Relaxed structures from a DFT study of these cases:
- a 2-atom Ru cluster on monolayer 1T-PtSe2
- a single Ru adatom on monolayer 1T-PtSe2
- a 3-atom Ru cluster on monolayer 1T-PtSe2
- a 4-atom Ru cluster on monolayer 1T-PtSe2
- a 5-atom Ru cluster on monolayer 1T-PtSe2
- a 6-atom Ru cluster on monolayer 1T-PtSe2

They can include metastable forms and reference structures, such as a clean host or a free molecule. Learned potentials proposed many of the starting structures, and made any amorphous part.

A slab (Pt16Ru5Se32, net moment 4 μB), relaxed in r2SCAN+rVV10:
53
Lattice="14.7368 0 0 7.3684 12.7624 0 0 0 21.2" pbc="T T F"
Se 3.471 1.967 1.804
Se 16.466 5.243 1.872
Se 5.572 5.31 1.876
Se 18.392 8.573 1.923
Se 14.644 2.012 1.966
Se 11.036 2.1 2.03
Se 9.277 5.272 2.026
Se 12.921 5.301 1.993
Se 11.061 8.525 2.041
Se 14.731 8.523 2.023
Se 7.371 8.555 1.955
Se 20.238 11.753 2.008
Se 7.45 2.163 2.06
Se 9.18 11.687 2.06
Se 12.903 11.739 2.069
Se 16.554 11.726 2.072
Pt 5.406 3.134 3.035
Pt 18.409 6.368 3.147
Pt 16.514 3.134 3.224
Pt 12.898 3.172 3.322
Pt 7.406 6.34 3.274
Pt 11.109 6.368 3.344
Pt 14.748 6.366 3.314
Pt 16.574 9.58 3.345
Pt 20.227 9.602 3.279
Pt 3.644 0.016 3.354
Pt 7.378 0.046 3.41
Pt 11.04 0.007 3.382
Pt 9.251 3.218 3.449
Pt 9.216 9.569 3.364
Pt 12.904 9.59 3.37
Pt 22.073 12.749 3.383
Se 3.68 4.241 4.479
Se 5.505 7.44 4.463
Se 14.76 4.235 4.62
Se 9.236 7.409 4.646
Se 16.65 7.408 4.604
Se 1.815 1.081 4.665
Se 12.882 1.069 4.697
Se 5.504 1.22 4.665
Se 11.143 4.277 4.708
Se 12.935 7.449 4.678
Se 7.335 10.504 4.75
Se 11.057 10.646 4.71
Se 14.741 10.64 4.707
Se 18.416 10.617 4.686
Se 9.212 1.083 4.754
Se 7.698 4.508 5.019
Ru 5.651 3.618 5.688
Ru 6.749 8.423 6.395
Ru 7.915 6.457 6.633
Ru 4.757 7.269 6.706
Ru 5.958 5.348 7.19

A slab (Pt16Ru5Se32, net moment 2 μB), relaxed in r2SCAN+rVV10:
53
Lattice="14.7368 0 0 7.3684 12.7624 0 0 0 21.2" pbc="T T F"
Se 12.882 12.028 1.748
Se 7.39 2.296 1.845
Se 16.605 11.915 1.816
Se 9.157 5.352 1.944
Se 3.692 2.093 1.987
Se 11.06 2.152 2.005
Se 12.872 5.258 1.957
Se 16.653 5.278 2.037
Se 5.506 5.406 1.978
Se 14.765 8.43 2.013
Se 11.069 8.495 1.992
Se 7.35 8.557 2.05
Se 14.741 2.112 2.064
Se 18.368 8.487 2.113
Se 9.237 11.692 2.062
Se 20.256 11.688 2.052
Pt 12.919 9.713 3.089
Pt 7.381 0.177 3.157
Pt 5.533 3.239 3.245
Pt 16.538 9.68 3.226
Pt 3.728 0.019 3.342
Pt 11.029 0.029 3.322
Pt 9.198 3.241 3.294
Pt 14.751 6.261 3.344
Pt 7.352 6.413 3.327
Pt 11.017 6.359 3.286
Pt 1.874 3.152 3.372
Pt 12.883 3.158 3.368
Pt 3.692 6.366 3.425
Pt 9.238 9.556 3.361
Pt 20.237 9.574 3.396
Pt 7.377 12.742 3.379
Se 14.679 10.838 4.473
Se 5.579 1.137 4.582
Se 9.186 1.121 4.605
Se 7.351 4.278 4.611
Se 11.178 10.567 4.645
Se 1.865 1.026 4.713
Se 12.879 1.031 4.701
Se 3.732 4.187 4.683
Se 11.084 4.275 4.732
Se 12.883 6.984 4.728
Se 9.223 7.426 4.655
Se 5.535 7.454 4.726
Se 7.384 10.621 4.703
Se 18.327 10.639 4.671
Se 14.673 4.172 4.765
Se 16.509 6.861 5.038
Ru 13.39 9.001 5.691
Ru 15.833 8.986 5.709
Ru 12.952 5.385 6.411
Ru 13.445 7.424 7.439
Ru 15.736 7.471 7.478

A slab (Pt16Ru5Se32), relaxed in r2SCAN+rVV10:
53
Lattice="14.7368 0 0 7.3684 12.7624 0 0 0 21.2" pbc="T T F"
Se 20.23 11.968 1.8
Se 14.692 2.278 1.945
Se 7.33 8.473 1.893
Se 11.123 8.503 1.928
Se 9.201 11.799 1.867
Se 3.643 2.115 1.966
Se 7.387 2.108 2.039
Se 5.464 5.29 2.034
Se 9.251 5.292 1.964
Se 12.928 5.323 2.027
Se 16.569 5.352 2.031
Se 12.925 11.694 2.012
Se 11.058 2.15 2.066
Se 18.409 8.423 2.068
Se 14.78 8.518 2.076
Se 16.619 11.666 2.082
Pt 20.271 9.714 3.041
Pt 14.726 0.082 3.213
Pt 9.208 9.601 3.153
Pt 5.489 3.145 3.328
Pt 16.561 3.2 3.317
Pt 7.318 6.367 3.294
Pt 11.083 6.402 3.298
Pt 12.908 9.575 3.343
Pt 11.037 12.761 3.288
Pt 11.093 0.024 3.363
Pt 9.208 3.185 3.368
Pt 12.898 3.223 3.381
Pt 3.677 6.326 3.445
Pt 14.748 6.389 3.383
Pt 16.618 9.538 3.425
Pt 14.753 12.745 3.371
Se 9.206 7.506 4.468
Se 7.35 10.637 4.476
Se 1.819 1.051 4.6
Se 10.996 10.613 4.591
Se 5.503 1.029 4.658
Se 9.219 1.054 4.717
Se 12.939 1.08 4.657
Se 3.66 4.152 4.705
Se 7.322 4.241 4.658
Se 14.749 4.26 4.694
Se 12.878 7.462 4.689
Se 14.738 10.63 4.71
Se 18.578 10.567 4.686
Se 10.95 4.347 4.751
Se 16.589 7.424 4.754
Se 5.563 7.013 5.009
Ru 5.855 9.211 5.684
Ru 9.291 5.637 6.462
Ru 6.981 5.788 6.7
Ru 9.453 7.905 6.749
Ru 7.154 8.039 7.223

A slab (Pt16Ru5Se32, net moment 4 μB), relaxed in r2SCAN+rVV10:
53
Lattice="14.7368 0 0 7.3684 12.7624 0 0 0 21.2" pbc="T T F"
Se 20.177 12.036 1.549
Se 9.342 11.753 1.742
Se 7.334 8.305 1.802
Se 14.752 2.444 1.876
Se 18.289 8.344 1.986
Se 11.18 8.423 1.998
Se 16.562 11.676 2.04
Se 7.367 2.129 2.116
Se 3.692 2.161 2.083
Se 11.061 2.194 2.057
Se 9.221 5.305 2.097
Se 12.889 5.331 2.109
Se 16.61 5.367 2.111
Se 14.724 8.515 2.099
Se 12.912 11.679 2.085
Se 5.481 5.293 2.156
Pt 20.19 9.692 2.766
Pt 14.744 0.14 2.904
Pt 9.241 9.531 3.048
Pt 11.092 0.012 3.265
Pt 11.031 12.752 3.328
Pt 9.219 3.184 3.431
Pt 12.921 3.235 3.397
Pt 16.574 3.24 3.396
Pt 7.33 6.358 3.411
Pt 11.069 6.372 3.432
Pt 14.743 6.399 3.419
Pt 16.581 9.536 3.382
Pt 12.905 9.555 3.43
Pt 14.748 12.744 3.411
Pt 5.52 3.171 3.462
Pt 3.683 6.377 3.509
Se 7.307 10.627 3.938
Se 18.597 10.569 4.485
Se 1.739 0.988 4.604
Se 13.012 0.962 4.556
Se 9.128 7.551 4.623
Se 10.878 10.626 4.627
Se 5.499 1.006 4.74
Se 9.266 1.013 4.714
Se 14.75 4.277 4.743
Se 3.676 4.204 4.819
Se 7.378 4.233 4.781
Se 11.054 4.24 4.775
Se 12.899 7.442 4.767
Se 16.566 7.466 4.773
Se 14.755 10.634 4.752
Se 5.574 7.207 5.039
Ru 5.972 9.56 5.506
Ru 7.377 12.154 5.671
Ru 8.154 8.768 6.54
Ru 9.292 10.717 6.543
Ru 6.962 10.695 7.549

A slab (Pt16Ru5Se32), relaxed in r2SCAN+rVV10:
53
Lattice="14.7368 0 0 7.3684 12.7624 0 0 0 21.2" pbc="T T F"
Se 10.85 8.528 1.708
Se 3.707 2.196 1.846
Se 16.777 5.102 1.76
Se 5.554 5.3 1.801
Se 9.243 5.346 1.819
Se 7.224 8.488 1.761
Se 7.418 2.151 1.86
Se 11.118 2.167 1.932
Se 12.943 5.328 1.88
Se 18.284 8.537 1.93
Se 20.252 11.736 1.921
Se 9.215 11.754 1.892
Se 12.973 11.9 1.862
Se 14.777 2.152 1.978
Se 16.577 11.701 2.026
Se 14.416 8.721 2.283
Pt 14.966 6.34 2.801
Pt 3.726 6.323 3.15
Pt 7.364 6.386 3.128
Pt 9.096 9.594 3.108
Pt 12.32 9.907 3.097
Pt 3.712 0.065 3.178
Pt 5.566 3.209 3.175
Pt 9.268 3.253 3.199
Pt 11.119 6.478 3.174
Pt 20.217 9.574 3.194
Pt 11.073 0.037 3.28
Pt 14.738 0.015 3.258
Pt 7.414 0.084 3.301
Pt 1.903 3.161 3.303
Pt 12.944 3.237 3.29
Pt 16.502 9.631 3.404
Ru 13.289 7.733 4.256
Se 3.767 4.256 4.542
Se 7.406 4.293 4.497
Se 11.09 4.362 4.534
Se 16.59 7.328 4.516
Se 5.532 7.435 4.486
Se 9.184 7.525 4.487
Se 7.351 10.634 4.542
Se 1.882 0.955 4.633
Se 5.525 1.117 4.556
Se 12.911 1.091 4.599
Se 9.272 1.185 4.6
Se 18.467 10.652 4.603
Ru 10.645 10.816 4.785
Se 14.787 3.988 4.853
Se 15.057 10.965 4.983
Ru 14.507 6.278 5.487
Ru 11.31 8.11 5.568
Ru 13.048 9.886 5.593
Se 12.585 6.529 6.856
Se 11.123 10.056 7.044

A slab (Pt16Ru5Se32, net moment 0.6 μB), relaxed in PBEsol:
53
Lattice="14.8016 0 0 7.4008 12.8186 0 0 0 21.2933" pbc="T T F"
Se 7.369 8.511 1.87
Se 9.234 11.907 1.876
Se 20.307 12.03 1.854
Se 3.646 2.126 2.009
Se 14.746 2.284 2.015
Se 5.47 5.302 2.05
Se 9.301 5.314 2.007
Se 11.186 8.529 1.96
Se 7.419 2.114 2.09
Se 11.12 2.155 2.142
Se 12.997 5.333 2.09
Se 16.636 5.375 2.085
Se 18.478 8.457 2.107
Se 14.849 8.554 2.138
Se 12.978 11.746 2.065
Se 16.697 11.715 2.15
Pt 20.36 9.757 3
Pt 9.249 9.648 3.096
Pt 14.785 0.094 3.231
Pt 7.353 6.399 3.249
Pt 3.676 0 3.299
Pt 5.502 3.155 3.335
Pt 16.632 3.217 3.345
Pt 11.138 6.428 3.32
Pt 11.142 0.016 3.411
Pt 9.245 3.202 3.396
Pt 12.954 3.238 3.44
Pt 14.815 6.418 3.418
Pt 12.963 9.616 3.364
Pt 14.817 12.799 3.396
Pt 3.706 6.356 3.468
Pt 16.695 9.578 3.458
Se 9.228 7.545 4.443
Se 7.39 10.675 4.406
Se 5.52 1.03 4.642
Se 1.827 1.057 4.594
Se 7.337 4.264 4.617
Se 11.014 10.641 4.551
Se 9.255 1.058 4.716
Se 12.998 1.076 4.677
Se 3.684 4.177 4.69
Se 14.821 4.284 4.708
Se 12.934 7.498 4.681
Se 18.694 10.586 4.673
Se 14.801 10.675 4.709
Se 10.985 4.372 4.764
Se 16.673 7.454 4.753
Se 5.633 7.06 4.973
Ru 5.897 9.274 5.625
Ru 9.419 5.881 6.254
Ru 7.156 5.889 6.538
Ru 9.428 8.162 6.715
Ru 7.195 8.123 7.171

A slab (Pt16Ru5Se32, net moment 0.1 μB), relaxed in rev-vdW-DF2:
53
Lattice="14.8747 0 0 7.4374 12.8819 0 0 0 21.3984" pbc="T T F"
Se 20.409 12.086 1.832
Se 7.399 8.559 1.912
Se 9.284 11.943 1.876
Se 3.662 2.131 1.98
Se 14.822 2.292 1.983
Se 5.514 5.336 2.038
Se 9.342 5.351 2.01
Se 16.705 5.394 2.046
Se 11.228 8.569 1.966
Se 13.047 11.802 2.038
Se 7.463 2.122 2.061
Se 11.164 2.174 2.112
Se 13.056 5.369 2.06
Se 18.586 8.516 2.096
Se 14.924 8.6 2.109
Se 16.783 11.773 2.123
Pt 20.463 9.818 3.066
Pt 14.857 0.092 3.239
Pt 9.294 9.688 3.165
Pt 5.531 3.169 3.334
Pt 16.712 3.229 3.348
Pt 7.388 6.427 3.309
Pt 11.192 6.46 3.349
Pt 11.14 12.881 3.31
Pt 11.198 0.024 3.41
Pt 9.29 3.216 3.407
Pt 13.02 3.253 3.425
Pt 14.887 6.452 3.419
Pt 13.03 9.664 3.375
Pt 14.894 12.862 3.403
Pt 3.719 6.389 3.462
Pt 16.778 9.625 3.466
Se 9.28 7.567 4.537
Se 7.433 10.737 4.504
Se 1.836 1.058 4.627
Se 11.089 10.71 4.606
Se 5.553 1.041 4.68
Se 13.062 1.091 4.706
Se 3.7 4.196 4.715
Se 7.367 4.261 4.674
Se 14.887 4.303 4.733
Se 13.009 7.536 4.729
Se 14.875 10.729 4.745
Se 18.761 10.656 4.743
Se 9.302 1.064 4.758
Se 11.045 4.386 4.814
Se 16.755 7.486 4.786
Se 5.631 7.075 5.033
Ru 5.918 9.295 5.71
Ru 9.355 5.822 6.394
Ru 7.07 5.875 6.669
Ru 9.409 8.095 6.865
Ru 7.151 8.121 7.318

A slab (Pt16Ru5Se32, net moment 4 μB), relaxed in PBEsol:
53
Lattice="14.8016 0 0 7.4008 12.8186 0 0 0 21.2933" pbc="T T F"
Se 20.24 12.089 1.578
Se 7.365 8.313 1.793
Se 9.402 11.816 1.752
Se 14.815 2.47 1.928
Se 11.263 8.436 2.042
Se 18.351 8.369 2.022
Se 3.697 2.174 2.147
Se 11.114 2.21 2.12
Se 12.97 11.726 2.144
Se 16.63 11.729 2.099
Se 7.397 2.14 2.18
Se 5.496 5.317 2.204
Se 9.274 5.325 2.154
Se 12.954 5.358 2.166
Se 16.684 5.398 2.169
Se 14.793 8.548 2.152
Pt 20.268 9.731 2.702
Pt 14.807 0.158 2.871
Pt 9.294 9.564 3
Pt 11.14 0.012 3.292
Pt 11.075 12.8 3.35
Pt 12.978 3.252 3.435
Pt 16.641 3.261 3.432
Pt 7.363 6.391 3.41
Pt 16.654 9.578 3.405
Pt 14.81 12.801 3.442
Pt 5.54 3.188 3.489
Pt 9.259 3.2 3.465
Pt 3.7 6.41 3.54
Pt 11.123 6.395 3.469
Pt 14.81 6.429 3.45
Pt 12.967 9.595 3.462
Se 7.35 10.653 3.842
Se 18.707 10.605 4.444
Se 13.088 0.95 4.541
Se 1.713 0.959 4.579
Se 9.154 7.606 4.598
Se 10.901 10.657 4.594
Se 5.516 1.011 4.734
Se 9.307 1.016 4.712
Se 3.692 4.228 4.821
Se 7.404 4.268 4.772
Se 11.103 4.256 4.781
Se 14.813 4.304 4.754
Se 12.961 7.473 4.77
Se 16.639 7.504 4.776
Se 14.824 10.68 4.753
Se 5.616 7.292 4.993
Ru 6.007 9.647 5.446
Ru 7.391 12.191 5.578
Ru 8.177 8.856 6.472
Ru 9.326 10.782 6.452
Ru 7.007 10.774 7.459

A slab (Pt16Ru5Se32, net moment 4 μB), relaxed in rev-vdW-DF2:
53
Lattice="14.8747 0 0 7.4374 12.8819 0 0 0 21.3984" pbc="T T F"
Se 20.356 12.157 1.577
Se 7.398 8.36 1.798
Se 9.438 11.874 1.754
Se 14.889 2.472 1.908
Se 18.447 8.417 2.006
Se 11.308 8.485 2.024
Se 3.719 2.182 2.127
Se 11.164 2.22 2.098
Se 9.315 5.351 2.136
Se 13.02 5.386 2.136
Se 16.763 5.423 2.138
Se 14.868 8.589 2.123
Se 13.035 11.787 2.124
Se 16.714 11.79 2.078
Se 7.434 2.15 2.161
Se 5.53 5.342 2.19
Pt 20.368 9.775 2.752
Pt 14.881 0.161 2.917
Pt 9.34 9.611 3.039
Pt 11.197 0.014 3.306
Pt 13.041 3.271 3.434
Pt 16.724 3.277 3.435
Pt 7.398 6.42 3.438
Pt 16.734 9.625 3.412
Pt 11.131 12.866 3.367
Pt 5.568 3.202 3.504
Pt 9.305 3.215 3.478
Pt 3.716 6.439 3.545
Pt 11.18 6.425 3.472
Pt 14.883 6.46 3.456
Pt 13.034 9.642 3.466
Pt 14.884 12.864 3.455
Se 7.384 10.705 3.909
Se 18.782 10.664 4.511
Se 1.737 0.978 4.647
Se 13.14 0.968 4.602
Se 9.206 7.631 4.656
Se 10.967 10.715 4.651
Se 5.545 1.014 4.782
Se 9.354 1.019 4.758
Se 7.443 4.282 4.822
Se 11.161 4.278 4.818
Se 14.886 4.324 4.787
Se 13.025 7.511 4.806
Se 16.721 7.539 4.811
Se 14.896 10.731 4.793
Se 3.705 4.248 4.859
Se 5.632 7.307 5.056
Ru 6.04 9.677 5.523
Ru 7.43 12.246 5.664
Ru 9.385 10.837 6.548
Ru 8.229 8.897 6.565
Ru 7.034 10.825 7.557

A slab (Pt16Ru6Se32, net moment 2 μB), relaxed in r2SCAN+rVV10:
54
Lattice="14.7368 0 0 7.3684 12.7624 0 0 0 21.2" pbc="T T F"
Se 18.222 8.379 1.778
Se 13.133 11.552 1.841
Se 16.575 5.303 1.938
Se 7.362 8.471 1.928
Se 14.79 8.476 1.916
Se 20.231 11.703 1.942
Se 9.233 11.785 1.858
Se 14.696 2.277 2.029
Se 12.881 5.246 2.043
Se 5.541 5.316 2.031
Se 11.155 8.418 1.958
Se 16.626 11.707 2.037
Se 7.36 2.115 2.092
Se 11.062 2.126 2.149
Se 3.633 2.17 2.051
Se 9.213 5.314 2.12
Pt 20.125 9.481 3.078
Pt 9.235 9.572 3.145
Pt 11.196 12.689 3.063
Pt 14.746 0.079 3.23
Pt 14.731 6.371 3.279
Pt 18.376 6.373 3.277
Pt 12.973 9.518 3.292
Pt 16.578 9.523 3.28
Pt 5.497 3.194 3.387
Pt 9.196 3.182 3.44
Pt 16.551 3.277 3.393
Pt 7.349 6.4 3.377
Pt 11.076 6.365 3.404
Pt 14.763 12.712 3.36
Pt 18.443 12.732 3.407
Pt 12.881 3.223 3.466
Se 7.628 10.802 4.502
Se 16.557 7.422 4.6
Se 5.474 7.504 4.623
Se 18.49 10.551 4.643
Se 11.082 10.662 4.587
Se 5.441 0.999 4.662
Se 9.206 1.029 4.744
Se 3.678 4.293 4.7
Se 7.336 4.268 4.726
Se 14.71 4.352 4.741
Se 12.939 7.436 4.666
Se 9.132 7.588 4.709
Se 14.773 10.587 4.663
Se 12.938 0.934 4.794
Se 11.023 4.267 4.789
Se 1.527 1.315 4.89
Ru 3.272 0.067 5.695
Ru 5.99 9.747 5.711
Ru 9.021 10.936 6.352
Ru 8.085 8.819 6.586
Ru 21.382 11.976 6.606
Ru 1.213 0.512 7.111

A slab (Pt16Ru6Se32, net moment 4 μB), relaxed in r2SCAN+rVV10:
54
Lattice="14.7368 0 0 7.3684 12.7624 0 0 0 21.2" pbc="T T F"
Se 3.628 2.458 1.622
Se 7.454 2.149 1.811
Se 5.529 5.592 1.902
Se 12.851 11.575 1.934
Se 11.077 2.12 2.028
Se 14.728 2.122 1.999
Se 16.578 5.391 2.049
Se 18.449 8.524 2.008
Se 9.136 11.521 2.012
Se 16.669 11.625 1.963
Se 20.252 11.657 1.98
Se 12.889 5.328 2.096
Se 9.219 5.353 2.074
Se 14.697 8.524 2.101
Se 7.419 8.565 2.071
Se 11.028 8.488 2.192
Pt 3.612 0.173 2.848
Pt 5.535 3.331 2.986
Pt 14.761 12.715 3.156
Pt 1.855 3.215 3.272
Pt 9.211 3.175 3.313
Pt 7.353 12.711 3.309
Pt 18.454 12.728 3.344
Pt 12.905 3.172 3.376
Pt 7.373 6.433 3.378
Pt 14.735 6.391 3.417
Pt 18.426 6.451 3.373
Pt 5.534 9.571 3.355
Pt 16.602 9.559 3.379
Pt 11.049 6.354 3.461
Pt 9.193 9.531 3.528
Pt 12.864 9.559 3.479
Se 5.507 1.181 4.163
Se 1.915 1.012 4.484
Se 9.159 1.033 4.596
Se 3.759 4.145 4.596
Se 7.285 4.136 4.598
Se 12.916 1.038 4.675
Se 11.034 4.187 4.72
Se 14.763 4.223 4.702
Se 5.535 7.475 4.715
Se 16.58 7.454 4.742
Se 18.438 10.622 4.685
Se 7.327 10.655 4.73
Se 14.699 10.705 4.687
Se 9.189 7.357 4.827
Se 12.904 7.399 4.806
Se 11.08 10.379 5.088
Ru 3.938 0.039 5.565
Ru 6.5 2.157 6.165
Ru 13.755 12.309 6.249
Ru 4.254 2.395 6.372
Ru 8.313 0.931 6.802
Ru 12.059 11.21 7.276

A slab (Pt16Ru6Se32, net moment 2 μB), relaxed in r2SCAN+rVV10:
54
Lattice="14.7368 0 0 7.3684 12.7624 0 0 0 21.2" pbc="T T F"
Se 18.245 8.365 1.784
Se 13.141 11.581 1.796
Se 11.134 8.414 1.935
Se 14.809 8.449 1.889
Se 20.232 11.691 1.946
Se 9.226 11.783 1.874
Se 14.694 2.261 2.023
Se 12.875 5.257 2.037
Se 16.582 5.297 1.958
Se 7.356 8.472 1.956
Se 16.614 11.706 2.014
Se 7.357 2.13 2.103
Se 11.051 2.139 2.133
Se 3.645 2.173 2.06
Se 5.546 5.316 2.063
Se 9.2 5.325 2.134
Pt 20.12 9.481 3.103
Pt 11.203 12.69 3.082
Pt 14.731 0.073 3.244
Pt 12.985 9.522 3.227
Pt 9.246 9.572 3.17
Pt 14.73 6.369 3.283
Pt 18.377 6.371 3.301
Pt 16.58 9.519 3.261
Pt 14.76 12.719 3.348
Pt 5.499 3.193 3.413
Pt 9.194 3.191 3.448
Pt 16.55 3.254 3.402
Pt 7.349 6.408 3.41
Pt 11.071 6.377 3.401
Pt 18.431 12.736 3.383
Pt 12.876 3.223 3.455
Se 11.122 10.644 4.514
Se 7.646 10.807 4.538
Se 16.55 7.43 4.606
Se 12.937 7.46 4.643
Se 14.768 10.58 4.622
Se 18.473 10.565 4.638
Se 5.44 0.981 4.671
Se 9.204 1.027 4.736
Se 3.669 4.287 4.717
Se 14.709 4.338 4.737
Se 5.47 7.513 4.658
Se 9.139 7.602 4.738
Se 12.916 0.949 4.766
Se 7.341 4.269 4.754
Se 11.03 4.278 4.783
Se 1.544 1.273 4.871
Ru 5.976 9.784 5.73
Ru 10.586 12.723 5.702
Ru 8.884 11.018 6.491
Ru 8.078 8.84 6.62
Ru 21.278 12.036 6.597
Ru 1.095 0.616 7.098

A slab (Pt16Ru6Se32, net moment 0.5 μB), relaxed in r2SCAN+rVV10:
54
Lattice="14.7368 0 0 7.3684 12.7624 0 0 0 21.2" pbc="T T F"
Se 10.944 2.192 1.784
Se 14.846 2.172 1.786
Se 20.279 11.58 1.786
Se 12.887 5.515 1.918
Se 16.407 11.607 1.917
Se 14.715 8.522 2.03
Se 9.398 11.59 1.952
Se 3.705 2.121 2.087
Se 7.339 2.106 2.081
Se 5.529 5.317 2.111
Se 16.574 5.333 2.07
Se 9.215 5.355 2.083
Se 7.384 8.493 2.09
Se 11.051 8.501 2.072
Se 18.406 8.504 2.071
Se 12.9 11.703 2.071
Pt 12.877 3.254 3.01
Pt 7.461 12.708 3.04
Pt 18.358 12.747 3.01
Pt 9.227 3.181 3.341
Pt 16.557 3.187 3.341
Pt 20.255 9.592 3.343
Pt 5.526 3.185 3.431
Pt 7.373 6.384 3.433
Pt 11.077 6.396 3.404
Pt 14.716 6.412 3.371
Pt 18.411 6.387 3.414
Pt 9.24 9.558 3.41
Pt 12.894 9.572 3.384
Pt 16.543 9.576 3.371
Pt 11.08 12.744 3.408
Pt 14.736 12.735 3.402
Se 12.963 1.024 4.172
Se 9.342 1.038 4.65
Se 1.719 1.055 4.621
Se 14.605 4.176 4.619
Se 7.312 10.745 4.624
Se 18.423 10.788 4.622
Se 3.645 4.243 4.734
Se 7.403 4.233 4.735
Se 11.139 4.153 4.652
Se 5.515 7.483 4.736
Se 12.904 7.459 4.722
Se 16.563 7.455 4.73
Se 11.069 10.626 4.738
Se 14.729 10.621 4.721
Se 5.537 1.059 4.764
Se 9.219 7.438 4.767
Ru 11.468 0.282 5.828
Ru 12.856 2.687 5.829
Ru 14.861 1.203 6.589
Ru 21.12 12.048 6.591
Ru 12.142 0.159 8.054
Ru 13.299 2.163 8.052

A slab (Pt16Ru6Se32), relaxed in r2SCAN+rVV10:
54
Lattice="14.7368 0 0 7.3684 12.7624 0 0 0 21.2" pbc="T T F"
Se 10.94 2.118 1.656
Se 3.753 2.082 1.829
Se 7.288 2.053 1.796
Se 14.745 2.192 1.775
Se 16.597 5.407 1.847
Se 16.401 11.597 1.782
Se 20.28 11.715 1.788
Se 5.548 5.348 1.859
Se 9.274 5.342 1.876
Se 7.394 8.539 1.891
Se 18.413 8.579 1.92
Se 9.283 11.657 1.871
Se 13 5.257 2.009
Se 11.115 8.511 1.992
Se 14.736 8.671 1.952
Se 12.845 11.633 1.98
Pt 18.301 12.736 2.911
Pt 0.036 0.037 3.055
Pt 9.22 3.219 3.093
Pt 16.579 3.245 3.058
Pt 14.787 6.486 3.149
Pt 3.67 0.012 3.245
Pt 5.537 3.205 3.174
Pt 11.106 6.26 3.245
Pt 3.711 6.426 3.197
Pt 7.4 6.403 3.189
Pt 9.233 9.575 3.248
Pt 20.293 9.636 3.194
Pt 14.688 12.736 3.199
Pt 12.788 1.851 3.284
Pt 16.579 9.625 3.285
Pt 12.89 9.595 3.36
Ru 14.115 4.036 3.857
Se 5.521 1.106 4.549
Se 9.214 1.146 4.467
Se 1.774 1.167 4.455
Ru 11.411 3.732 4.493
Se 3.662 4.266 4.452
Se 7.419 4.258 4.471
Se 9.241 7.421 4.539
Se 5.56 7.493 4.521
Se 7.372 10.742 4.491
Se 18.505 10.836 4.521
Se 16.614 7.457 4.564
Se 11.013 10.656 4.638
Se 14.747 10.676 4.641
Se 12.929 7.188 4.69
Ru 11.521 0.947 5.408
Ru 13.58 2.448 5.692
Se 15.213 4.253 6.004
Ru 12.917 4.978 6.001
Se 10.508 4.99 6.447
Ru 11.516 2.898 6.963
Se 12.804 0.895 7.468

A slab (Pt16Ru6Se32, net moment 0.3 μB), relaxed in PBEsol:
54
Lattice="14.8016 0 0 7.4008 12.8186 0 0 0 21.2933" pbc="T T F"
Se 18.314 8.411 1.834
Se 9.268 11.819 1.837
Se 14.885 8.496 1.941
Se 13.221 11.614 1.862
Se 14.738 2.311 2.042
Se 16.649 5.345 1.98
Se 11.207 8.433 1.987
Se 7.389 8.492 1.98
Se 20.3 11.753 1.973
Se 3.665 2.198 2.075
Se 5.577 5.338 2.112
Se 12.95 5.299 2.066
Se 16.677 11.758 2.103
Se 7.388 2.122 2.184
Se 11.099 2.146 2.218
Se 9.241 5.343 2.212
Pt 11.252 12.737 3.018
Pt 20.214 9.525 3.093
Pt 9.289 9.613 3.136
Pt 14.796 0.083 3.183
Pt 14.8 6.402 3.3
Pt 18.46 6.4 3.314
Pt 13.052 9.552 3.265
Pt 16.655 9.561 3.308
Pt 5.513 3.205 3.436
Pt 16.618 3.282 3.393
Pt 7.379 6.437 3.441
Pt 11.128 6.396 3.433
Pt 14.821 12.761 3.41
Pt 18.515 12.79 3.431
Pt 9.23 3.199 3.496
Pt 12.928 3.246 3.489
Se 11.147 10.698 4.475
Se 7.676 10.886 4.495
Se 13.003 7.479 4.646
Se 16.629 7.452 4.607
Se 5.489 7.552 4.638
Se 14.833 10.608 4.649
Se 18.582 10.597 4.634
Se 5.406 0.968 4.652
Se 3.675 4.308 4.693
Se 14.781 4.362 4.719
Se 9.167 7.675 4.723
Se 13.023 0.922 4.757
Se 9.246 1.027 4.76
Se 1.549 1.279 4.788
Se 7.359 4.287 4.756
Se 11.081 4.298 4.789
Ru 10.632 12.784 5.619
Ru 6.013 9.809 5.685
Ru 9.06 10.986 6.419
Ru 21.421 12.053 6.428
Ru 8.124 8.936 6.514
Ru 1.077 0.492 6.959

A slab (Pt16Ru6Se32, net moment 0.1 μB), relaxed in rev-vdW-DF2:
54
Lattice="14.8747 0 0 7.4374 12.8819 0 0 0 21.3984" pbc="T T F"
Se 18.428 8.455 1.814
Se 13.268 11.692 1.827
Se 14.954 8.531 1.89
Se 9.322 11.873 1.87
Se 14.821 2.305 2.027
Se 13.031 5.315 2.01
Se 16.743 5.36 1.954
Se 7.418 8.549 2.01
Se 11.242 8.478 1.957
Se 20.409 11.792 1.982
Se 3.69 2.19 2.08
Se 5.614 5.363 2.106
Se 16.756 11.821 2.061
Se 7.422 2.142 2.16
Se 11.149 2.158 2.184
Se 9.277 5.378 2.195
Pt 11.309 12.795 3.09
Pt 14.863 0.084 3.231
Pt 13.116 9.603 3.241
Pt 20.307 9.57 3.157
Pt 9.338 9.659 3.195
Pt 14.874 6.431 3.289
Pt 18.553 6.432 3.324
Pt 16.734 9.606 3.287
Pt 16.706 3.293 3.411
Pt 11.188 6.425 3.419
Pt 14.892 12.828 3.401
Pt 18.598 12.854 3.432
Pt 5.546 3.219 3.461
Pt 9.276 3.219 3.502
Pt 12.992 3.264 3.482
Pt 7.417 6.472 3.478
Se 11.229 10.726 4.535
Se 16.704 7.495 4.629
Se 7.724 10.956 4.587
Se 5.456 0.978 4.724
Se 3.694 4.335 4.742
Se 14.85 4.389 4.747
Se 13.069 7.521 4.655
Se 5.506 7.571 4.724
Se 14.905 10.659 4.659
Se 18.635 10.657 4.692
Se 13.058 0.936 4.806
Se 9.286 1.031 4.789
Se 7.403 4.305 4.811
Se 11.144 4.326 4.815
Se 9.213 7.714 4.816
Se 1.552 1.292 4.864
Ru 10.661 12.819 5.703
Ru 6.037 9.866 5.763
Ru 21.47 12.132 6.531
Ru 8.149 8.994 6.638
Ru 9.055 11.073 6.575
Ru 1.038 0.528 7.058
